Relaxed surfaces of Rb2Sn2O3 (P42/nnm)

Miller indices refer to the conventional cell with roughly a = 8.7 Å, c = 8.7 Å. A slab's termination, or an adsorbate's site, needn't be the most stable one. Unless it was free, the lattice is the bulk crystal's, which may come from another functional.

A (100) slab (24 O, 16 Rb and 16 Sn atoms), relaxed in r2SCAN with the first 28 atoms held:
56
Lattice="8.6101 0 0 0 8.6861 0 0 0 31.2255" pbc="T T F"
Rb 2.125 0 12.293
Rb 6.485 0 12.293
O 0 2.192 12.293
Rb 2.153 4.343 12.293
Rb 6.458 4.343 12.293
O 0 6.494 12.293
Sn 8.5 2.047 14.34
Sn 0.11 6.639 14.34
O 4.305 4.343 14.444
O 0 0 14.485
O 6.458 2.172 14.465
O 2.153 6.515 14.465
Sn 4.415 2.296 14.589
Sn 4.195 6.39 14.589
Rb 2.153 0 16.636
Rb 6.458 0 16.636
O 4.305 2.151 16.636
Rb 2.18 4.343 16.636
Rb 6.43 4.343 16.636
O 4.305 6.535 16.636
Sn 4.195 2.296 18.683
Sn 4.415 6.39 18.683
O 0 0 18.787
O 2.153 2.172 18.808
O 4.305 4.343 18.828
O 6.458 6.515 18.808
Sn 0.11 2.047 18.932
Sn 8.5 6.639 18.932
Rb 2.48 4.284 8.03
Rb 6.13 4.402 8.03
Rb 2.413 0.028 8.102
O 4.414 2.135 8.142
O 4.196 6.551 8.142
Rb 6.197 8.658 8.102
O 0 0 10.011
O 2.124 2.187 10.089
Sn 4.212 2.274 10.128
Sn 4.398 6.412 10.128
O 6.486 6.499 10.089
Sn 0.1 2.05 10.242
O 4.305 4.343 10.244
Sn 8.51 6.637 10.242
Rb 6.492 0.034 20.957
O 0.053 2.27 20.966
Rb 2.182 4.337 20.999
Rb 6.428 4.35 20.999
O 8.557 6.416 20.966
Rb 2.118 8.652 20.957
O 0 0 22.842
O 6.43 2.229 22.931
O 2.18 6.457 22.931
Sn 8.549 2.009 23.016
Sn 0.061 6.677 23.016
O 4.305 4.343 23.279
Sn 5.204 2.846 24.333
Sn 3.406 5.84 24.333

A (111) slab (36 O, 24 Rb and 24 Sn atoms), relaxed in r2SCAN with the first 44 atoms held:
84
Lattice="12.2304 0 0 6.0615 10.6227 0 0 0 33.2408" pbc="T T F"
Sn 16.707 9.702 12.663
Sn 13.499 4.492 12.806
Sn 10.592 9.498 12.806
Sn 7.384 4.288 12.95
Rb 4.512 2.62 14.136
O 7.565 2.601 14.108
Rb 10.608 2.609 14.12
O 12.123 5.248 14.132
O 6.008 5.281 14.108
Rb 7.523 7.92 14.12
O 10.566 7.929 14.132
Rb 13.619 7.909 14.104
Sn 10.747 6.241 15.29
Sn 7.539 1.031 15.434
Sn 4.632 6.037 15.434
Sn 1.423 0.827 15.578
O 2.95 1.713 16.62
O 6.008 1.696 16.632
O 9.065 1.713 16.62
O 12.123 1.73 16.609
O 4.451 4.377 16.632
Rb 7.504 4.358 16.604
Rb 13.638 4.369 16.62
O 5.981 7.025 16.62
O 12.096 7.025 16.62
O 7.511 9.672 16.609
Rb 10.554 9.68 16.62
Rb 16.688 9.691 16.636
Sn 4.477 2.6 17.663
Sn 10.592 2.396 17.807
Sn 7.33 8.012 17.807
Sn 13.445 7.808 17.95
Rb 1.389 0.806 19.105
Rb 7.523 0.818 19.12
O 10.566 0.826 19.132
Rb 4.439 6.129 19.12
Rb 10.573 6.14 19.136
O 13.626 6.121 19.109
O 5.954 8.768 19.132
O 12.069 8.801 19.109
Sn 16.808 9.761 20.291
Sn 13.6 4.551 20.434
Sn 10.693 9.557 20.434
Sn 7.485 4.347 20.578
Sn 1.563 0.756 8.097
O 12.612 1.955 9.151
Rb 13.533 4.592 9.201
O 7.344 9.811 9.222
Rb 16.713 9.652 9.274
Sn 10.915 2.478 10.352
Sn 7.561 8.114 10.446
Sn 13.639 7.964 10.597
O 12.113 3.637 11.523
O 15.177 8.929 11.538
O 10.827 0.834 11.558
Rb 7.287 1.079 11.553
Rb 4.63 5.921 11.644
O 13.773 6.125 11.567
O 5.95 8.694 11.618
Rb 1.499 0.788 11.747
Rb 10.541 6.194 11.67
O 8.985 8.834 11.707
O 12.153 8.765 11.704
O 6.017 3.515 11.755
Rb 4.402 2.639 21.493
O 2.977 5.215 21.534
O 12.039 5.284 21.536
O 18.176 10.534 21.486
O 6.012 5.355 21.623
Rb 13.651 7.856 21.571
Rb 7.332 8.128 21.597
Rb 10.843 2.347 21.688
O 7.304 2.593 21.683
O 9.016 5.12 21.703
O 10.419 7.924 21.674
O 12.079 10.412 21.718
Sn 10.553 6.085 22.643
Sn 4.4 5.935 22.795
Sn 7.216 0.948 22.888
O 4.618 4.239 24.019
Rb 7.48 4.397 23.967
Rb 10.659 9.457 24.04
O 5.518 1.471 24.09
Sn 4.337 2.67 25.143

A (001) slab (24 O, 16 Rb and 16 Sn atoms), relaxed in r2SCAN with the first 28 atoms held:
56
Lattice="8.6861 0 0 0 8.6861 0 0 0 31.105" pbc="T T F"
Sn 2.296 2.296 12.255
Sn 6.39 6.39 12.255
O 4.343 2.151 12.365
O 2.151 4.343 12.365
O 6.535 4.343 12.365
O 4.343 6.535 12.365
Sn 6.39 2.296 12.475
Sn 2.296 6.39 12.475
Rb 0 0 14.545
Rb 4.343 0 14.518
O 6.515 2.172 14.518
Rb 0 4.343 14.518
Rb 4.343 4.343 14.49
O 2.172 6.515 14.518
Sn 6.639 2.047 16.56
Sn 2.047 6.639 16.56
O 2.192 0 16.67
O 6.494 0 16.67
O 0 2.192 16.67
O 0 6.494 16.67
Sn 2.047 2.047 16.78
Sn 6.639 6.639 16.78
Rb 0 0 18.795
Rb 4.343 0 18.823
O 2.172 2.172 18.823
Rb 0 4.343 18.823
Rb 4.343 4.343 18.85
O 6.515 6.515 18.823
Sn 7.06 1.626 7.232
Sn 1.626 7.06 7.232
Sn 2.036 2.036 8.179
Sn 6.65 6.65 8.179
O 6.566 0.034 8.307
O 8.652 2.12 8.307
O 0.034 6.566 8.307
O 2.12 8.652 8.307
Rb 4.343 0 10.181
O 2.262 2.262 10.21
Rb 0 4.343 10.181
Rb 4.343 4.343 10.24
O 6.424 6.424 10.21
Rb 0 0 10.29
Sn 2.282 2.282 20.86
Sn 6.404 6.404 20.86
O 4.311 2.139 21.051
Sn 6.412 2.274 21.075
O 2.139 4.311 21.051
O 6.547 4.375 21.051
Sn 2.274 6.412 21.075
O 4.375 6.547 21.051
Rb 0 0 23.027
Rb 4.343 0 23.011
O 6.652 2.034 23.026
Rb 0 4.343 23.011
Rb 4.343 4.343 22.985
O 2.034 6.652 23.026

A (101) slab (24 O, 16 Rb and 16 Sn atoms), relaxed in r2SCAN with the first 22 atoms held:
56
Lattice="8.6861 0 0 0 12.2304 0 0 0 28.1299" pbc="T T F"
Sn 6.39 4.477 12.37
Sn 6.639 10.592 12.37
Rb 0 1.389 12.517
Rb 4.343 1.408 12.536
Sn 2.296 4.632 12.526
Rb 0 7.523 12.536
Rb 4.343 7.504 12.517
Sn 2.047 10.747 12.526
O 4.343 4.451 12.551
O 0 10.566 12.551
O 2.172 5.981 14.065
O 2.172 12.096 14.065
Sn 2.296 1.215 15.604
O 4.343 1.396 15.579
Rb 4.343 4.439 15.594
Rb 0 4.458 15.613
Sn 2.047 7.33 15.604
O 0 7.511 15.579
Rb 0 10.554 15.594
Rb 4.343 10.573 15.613
Sn 6.39 1.37 15.76
Sn 6.639 7.485 15.76
O 2.123 11.865 8.287
Rb 4.347 10.754 9.204
Rb 8.66 10.71 9.29
Sn 2.061 1.19 9.44
Rb 8.679 4.322 9.543
Rb 4.407 4.382 9.511
Sn 6.67 1.403 9.639
O 4.295 7.576 9.591
Sn 6.392 7.552 9.642
O 8.684 1.501 9.7
Sn 2.335 7.576 9.683
O 2.12 6.017 10.92
O 6.459 2.99 10.977
O 6.548 5.975 10.951
O 6.533 9.018 11.037
O 6.446 12.103 11.014
O 2.277 12.227 11.195
O 2.277 5.85 16.935
O 6.446 5.974 17.116
O 6.533 9.059 17.093
O 6.459 2.856 17.153
O 2.12 12.06 17.21
O 6.548 12.102 17.179
O 8.684 4.346 18.429
Sn 2.335 10.501 18.447
Sn 6.67 4.444 18.49
O 4.295 10.501 18.539
Sn 6.392 10.525 18.488
Rb 4.407 1.465 18.619
Rb 8.679 1.524 18.587
Sn 2.061 4.657 18.689
Rb 8.66 7.367 18.84
Rb 4.347 7.323 18.926
O 2.123 6.212 19.843

A (100) slab (48 O, 32 Rb and 32 Sn atoms), relaxed in r2SCAN:
112
Lattice="8.6861 0 0 0 17.2203 0 0 0 33.2722" pbc="T T F"
Rb 8.648 11.012 8.042
Rb 4.399 11.077 7.982
Rb 0.038 14.819 8.042
Rb 4.288 14.753 7.982
O 2.125 12.81 8.148
O 6.561 13.021 8.148
Sn 5.233 2.837 8.765
Sn 3.453 5.773 8.765
O 4.343 4.305 9.857
O 6.465 10.704 10.089
Sn 6.409 12.806 10.121
Sn 2.277 13.025 10.121
O 2.221 15.126 10.089
O 6.291 2.042 10.226
O 2.395 6.568 10.226
O 0.043 8.7 10.167
Sn 2.07 8.66 10.223
Sn 6.674 8.685 10.2
Sn 2.012 17.146 10.2
O 8.643 17.13 10.167
Sn 6.616 17.17 10.223
O 4.343 12.915 10.254
Rb 8.599 2.084 12.187
Rb 0.088 6.526 12.187
O 2.194 0.093 12.25
Rb 4.323 2.188 12.31
Rb 4.363 6.422 12.31
O 6.492 8.517 12.25
O 2.252 8.688 12.261
Rb 4.391 10.785 12.318
Rb 8.654 10.765 12.327
Rb 4.295 15.046 12.318
Rb 0.032 15.066 12.327
O 6.434 17.142 12.261
Sn 2.018 0.14 14.294
Sn 6.668 8.47 14.294
Sn 2.076 8.732 14.311
Sn 6.61 17.098 14.311
O 8.654 0.037 14.425
O 2.144 2.176 14.445
O 4.343 4.305 14.422
O 6.542 6.434 14.445
O 0.032 8.573 14.425
O 2.168 10.763 14.509
O 4.343 12.915 14.522
O 6.518 15.067 14.509
Sn 2.288 4.212 14.554
Sn 6.398 4.398 14.554
Sn 2.295 12.802 14.632
Sn 6.391 13.029 14.632
Rb 8.685 2.138 16.624
Rb 4.325 2.177 16.616
O 2.127 4.337 16.586
O 6.559 4.273 16.586
Rb 4.361 6.433 16.616
Rb 0.001 6.472 16.624
Rb 0.001 10.749 16.648
Rb 8.685 15.082 16.648
Rb 4.361 10.787 16.656
O 2.127 12.883 16.686
O 6.559 12.947 16.686
Rb 4.325 15.043 16.656
Sn 6.391 4.192 18.64
Sn 2.295 4.418 18.64
O 4.343 4.305 18.75
Sn 6.398 12.822 18.718
Sn 2.288 13.008 18.718
O 6.518 2.153 18.763
O 2.168 6.457 18.763
O 0.032 8.648 18.848
O 6.542 10.786 18.827
O 2.144 15.044 18.827
O 8.654 17.183 18.848
O 4.343 12.915 18.85
Sn 6.61 0.122 18.962
Sn 2.076 8.488 18.962
Sn 6.668 8.75 18.978
Sn 2.018 17.08 18.978
Rb 0.032 2.154 20.945
Rb 8.654 6.456 20.945
O 6.434 0.078 21.011
Rb 4.295 2.175 20.954
Rb 4.391 6.435 20.954
O 2.252 8.532 21.011
O 6.492 8.703 21.022
Rb 4.363 10.798 20.962
Rb 4.323 15.032 20.962
O 2.194 17.128 21.022
Rb 0.088 10.694 21.085
Rb 8.599 15.136 21.085
Sn 6.616 0.05 23.049
O 4.343 4.305 23.018
Sn 2.07 8.56 23.049
O 2.395 10.652 23.046
O 6.291 15.178 23.046
Sn 2.012 0.075 23.072
O 8.643 0.09 23.105
O 0.043 8.52 23.105
Sn 6.674 8.535 23.072
O 2.221 2.094 23.183
Sn 2.277 4.195 23.151
Sn 6.409 4.415 23.151
O 6.465 6.516 23.183
O 4.343 12.915 23.415
Sn 3.453 11.447 24.507
Sn 5.233 14.383 24.507
O 6.561 4.2 25.124
O 2.125 4.41 25.124
Rb 0.038 2.402 25.23
Rb 8.648 6.208 25.23
Rb 4.288 2.467 25.29
Rb 4.399 6.143 25.29
